Relaxed surfaces of MoSn7Ge24SbTe31 (R3m)

Miller indices refer to the conventional cell with roughly a = 16.9 Å, c = 21.9 Å. A slab's termination, or an adsorbate's site, needn't be the most stable one. Unless it was free, the lattice is the bulk crystal's, which may come from another functional.

A (10-11) slab (24 Ge, 1 Mo, 1 Sb, 7 Sn and 31 Te atoms, net moment 3 μB), relaxed in r2SCAN+rVV10 with the first 32 atoms held:
64
Lattice="12.1857 0 0 -0.4302 12.1781 0 0 0 24.038" pbc="T T F"
Ge 8.897 0.22 10.439
Ge 5.787 3.272 10.442
Ge 11.85 3.278 10.439
Ge 2.611 6.298 10.445
Ge 8.69 6.279 10.442
Ge 5.553 9.346 10.445
Ge 2.809 0.215 10.462
Ge 11.64 9.364 10.462
Te 5.633 0.438 10.618
Te 5.425 6.526 10.614
Te 11.517 6.533 10.618
Te 2.482 3.482 10.666
Te 8.587 3.474 10.684
Te 2.267 9.574 10.666
Te 8.364 9.574 10.666
Te 11.714 0.455 10.824
Ge 2.616 3.383 13.496
Ge 8.467 9.444 13.496
Ge 2.379 9.467 13.49
Sn 5.615 0.409 13.577
Ge 8.707 3.358 13.555
Sn 5.449 6.503 13.585
Sn 11.545 6.553 13.577
Te 8.781 0.54 13.704
Mo 11.663 0.505 13.67
Te 2.323 0.554 13.718
Te 11.526 3.383 13.704
Te 5.419 3.53 13.705
Te 2.315 6.639 13.708
Te 8.419 6.638 13.705
Te 5.203 9.63 13.708
Te 11.284 9.837 13.718
Sn 5.782 0.287 7.644
Te 5.504 3.438 7.614
Sn 5.579 6.377 7.62
Sn 11.673 6.39 7.644
Te 2.424 6.554 7.636
Te 8.514 6.556 7.614
Te 5.291 9.525 7.636
Te 2.625 0.461 7.67
Te 8.744 0.459 7.676
Te 11.606 3.423 7.676
Te 11.388 9.538 7.67
Sn 11.876 0.299 7.78
Ge 2.766 3.234 7.877
Ge 8.824 3.245 7.909
Ge 2.544 9.307 7.871
Ge 8.621 9.3 7.877
Sb 8.529 3.53 16.35
Ge 8.788 0.296 16.438
Te 11.615 0.551 16.418
Ge 5.802 3.351 16.446
Ge 11.77 3.385 16.438
Te 2.368 3.61 16.412
Ge 8.612 6.262 16.446
Te 2.143 9.695 16.429
Te 8.231 9.684 16.412
Ge 2.747 0.281 16.455
Ge 2.542 6.364 16.46
Ge 5.485 9.413 16.46
Ge 11.572 9.423 16.455
Te 5.526 0.562 16.611
Te 5.309 6.639 16.643
Te 11.389 6.635 16.611

A (10-11) slab (24 Ge, 1 Mo, 1 Sb, 7 Sn and 31 Te atoms, net moment 3 μB), relaxed in r2SCAN+rVV10 with the first 32 atoms held:
64
Lattice="12.1857 0 0 -0.4302 12.1781 0 0 0 23.9403" pbc="T T F"
Ge 2.616 3.383 10.346
Ge 8.467 9.444 10.346
Ge 2.379 9.467 10.341
Sn 5.615 0.409 10.428
Ge 8.707 3.358 10.406
Sn 5.449 6.503 10.435
Sn 11.545 6.553 10.428
Mo 11.663 0.505 10.521
Te 8.781 0.54 10.555
Te 2.323 0.554 10.568
Te 11.526 3.383 10.555
Te 5.419 3.53 10.556
Te 2.315 6.639 10.558
Te 8.419 6.638 10.556
Te 5.203 9.63 10.558
Te 11.284 9.837 10.568
Ge 2.616 0.428 13.403
Ge 8.707 0.487 13.376
Te 11.526 0.637 13.397
Ge 5.662 3.477 13.393
Ge 11.576 3.459 13.376
Ge 8.481 6.397 13.393
Ge 2.4 6.488 13.396
Ge 11.42 9.548 13.403
Ge 5.357 9.551 13.396
Te 5.419 0.643 13.543
Sb 8.435 3.62 13.532
Te 5.217 6.727 13.548
Te 11.304 6.74 13.543
Te 2.25 3.681 13.59
Te 2.052 9.782 13.599
Te 8.157 9.8 13.59
Te 5.462 0.608 7.416
Te 5.245 6.7 7.394
Te 11.341 6.698 7.416
Te 8.424 3.631 7.517
Te 2.342 3.621 7.556
Te 2.128 9.709 7.556
Te 8.219 9.71 7.556
Te 11.604 0.561 7.736
Ge 5.679 3.383 7.725
Ge 2.505 6.411 7.736
Ge 8.575 6.384 7.725
Ge 5.436 9.449 7.736
Ge 2.702 0.315 7.757
Ge 8.801 0.302 7.766
Ge 11.764 3.372 7.766
Ge 11.536 9.467 7.757
Te 8.54 0.656 16.228
Ge 8.643 3.42 16.23
Te 11.402 3.62 16.228
Te 2.426 0.672 16.31
Ge 2.578 3.44 16.308
Te 5.313 3.633 16.316
Te 8.312 6.74 16.316
Te 2.222 6.755 16.317
Ge 2.34 9.504 16.324
Ge 8.409 9.48 16.308
Te 5.083 9.719 16.317
Te 11.17 9.73 16.31
Sn 5.602 0.463 16.534
Sn 11.695 0.474 16.489
Sn 11.491 6.563 16.534
Sn 5.404 6.547 16.554
